Relaxed surfaces of Cs2Se2O7 (P1)

Miller indices refer to the conventional cell with roughly a = 6.1 Å, b = 7.8 Å, c = 5.6 Å, alpha = 104.7°, beta = 90.6°, gamma = 111.4°. A slab's termination, or an adsorbate's site, needn't be the most stable one. Unless it was free, the lattice is the bulk crystal's, which may come from another functional.

A (010) slab (4 Cs, 14 O and 4 Se atoms), relaxed in r2SCAN with the first 10 atoms held:
22
Lattice="5.5916 0 0 -0.0605 6.063 0 0 0 28.1867" pbc="T T F"
O 5.495 2.049 11.415
O 5.119 4.755 11.733
Se 0.541 3.494 11.764
Cs 2.747 0.463 12.48
O 1.558 3.5 13.027
O 4.103 0.097 15.16
O 1.132 0.847 15.182
Cs 2.956 3.239 15.826
Se 5.537 0.038 15.914
O 0.273 4.621 16.453
O 0.509 2.913 8.218
O 3.077 3.848 8.236
Cs 5.055 6.048 8.764
Se 1.956 2.933 8.937
O 2.443 1.475 9.468
O 1.688 3.935 10.451
O 5.305 1.066 17.408
O 3.412 5.29 18.406
Se 4.175 0.643 18.764
O 3.208 1.945 18.782
Cs 0.76 3.681 19.337
O 5.202 0.574 20.016

A (01-1) slab (6 Cs, 21 O and 6 Se atoms), relaxed in r2SCAN with the first 14 atoms held:
33
Lattice="6.0633 0 0 -2.8972 7.8353 0 0 0 31.1182" pbc="T T F"
O 0.455 0.422 12.981
O 1.482 4.474 13.164
O -1.228 4.351 13.62
Se 0.211 4.959 14.04
Cs 2.829 1.839 14.33
O 0.206 6.547 14.367
O -0.324 1.757 15.627
Cs 3.222 6.59 15.648
O 0.633 4.289 15.687
Se -0.398 3.082 16.557
O 4.181 3.732 16.643
O 0.4 2.977 17.955
O 1.426 7.029 18.137
O -1.284 6.905 18.593
O 1.6 2.187 8.427
O 4.93 2.14 8.791
Se 0.308 2.721 9.233
Cs 0.178 7.492 9.157
O 0.319 4.323 9.516
O 3.185 7.319 10.446
O 0.609 2.098 10.933
Cs 3.362 4.189 10.903
Se 5.799 0.645 11.558
O 4.235 1.08 11.626
Se 0.166 7.455 19.067
O 3.051 1.199 19.463
Cs 2.793 4.393 19.451
O 0.645 6.684 20.603
Cs -0.028 1.165 20.663
O -0.394 4.187 20.851
O -1.885 6.311 21.611
Se -0.431 5.6 21.664
O 0.401 5.651 23.025

A (1-11) slab (6 Cs, 21 O and 6 Se atoms), relaxed in r2SCAN with the first 13 atoms held:
33
Lattice="7.9375 0 0 -3.9007 7.3137 0 0 0 28.2996" pbc="T T F"
O 3.462 5.501 11.969
O 0.955 2.218 12.26
Cs 0.519 5.498 13.15
O 6.276 0.525 13.625
Se 1.681 1.899 13.671
O 2.423 0.467 13.792
O -1.616 3.234 13.779
O 2.53 3.134 14.291
Se 6.545 1.826 14.554
O 0.374 1.735 14.938
Cs 4.523 5.493 14.857
O 5.923 1.741 16.039
O -0.484 5.772 16.33
O -1.476 6.305 8.273
Cs 1.841 2.071 9.213
O 3.926 4.283 9.587
Se -0.776 5.845 9.646
O -0.097 4.37 9.686
O 3.788 7.033 9.74
O 0.124 7.004 10.35
Se 4.087 5.627 10.483
Cs 5.959 2.007 10.863
O -2.083 5.665 10.906
Cs 3.018 1.772 17.14
Se 0.223 5.418 17.748
O -3.037 6.89 17.672
O 0.749 3.89 17.893
O 4.805 4.182 17.923
O 1.256 6.561 18.243
Se -2.837 5.603 18.657
Cs 6.859 1.589 18.935
O -1.062 5.558 19.023
O 4.489 5.816 20.125

A (10-1) slab (6 Cs, 21 O and 6 Se atoms), relaxed in r2SCAN with the first 13 atoms held:
33
Lattice="7.7908 0 0 3.6347 7.3581 0 0 0 29.0723" pbc="T T F"
O 2.443 1.283 12.312
O 10.16 6.175 12.639
Cs 5.291 5.195 13.4
Se 2.676 1.445 13.905
O 3.056 2.927 14.43
O 7.477 3.397 14.468
O 3.545 0.247 14.567
O 1.016 1.04 14.554
Se 7.809 2.205 15.515
Cs 9.423 5.66 15.587
O 6.555 1.265 15.894
O 4.654 5.141 16.434
O 8.737 2.675 16.761
O 3.785 3.94 8.344
Cs 3.031 0.855 9.439
Se 4.001 4.506 9.836
O 4.499 6.038 10.016
O 9.203 7.03 10.27
O 2.294 4.442 10.49
O 4.759 3.444 10.808
Se 9.27 5.802 11.332
O 7.842 5.103 11.624
Cs 7.236 1.945 11.656
Cs 3.925 1.698 17.541
Se 5.036 5.323 18.003
O 5.379 6.844 18.439
O 6.037 4.154 18.507
O 9.555 6.887 18.514
O 3.514 4.808 18.821
Cs 7.854 2.093 19.704
Se 10.105 5.89 19.685
O 9.08 4.743 20.156
O 10.916 6.668 20.837
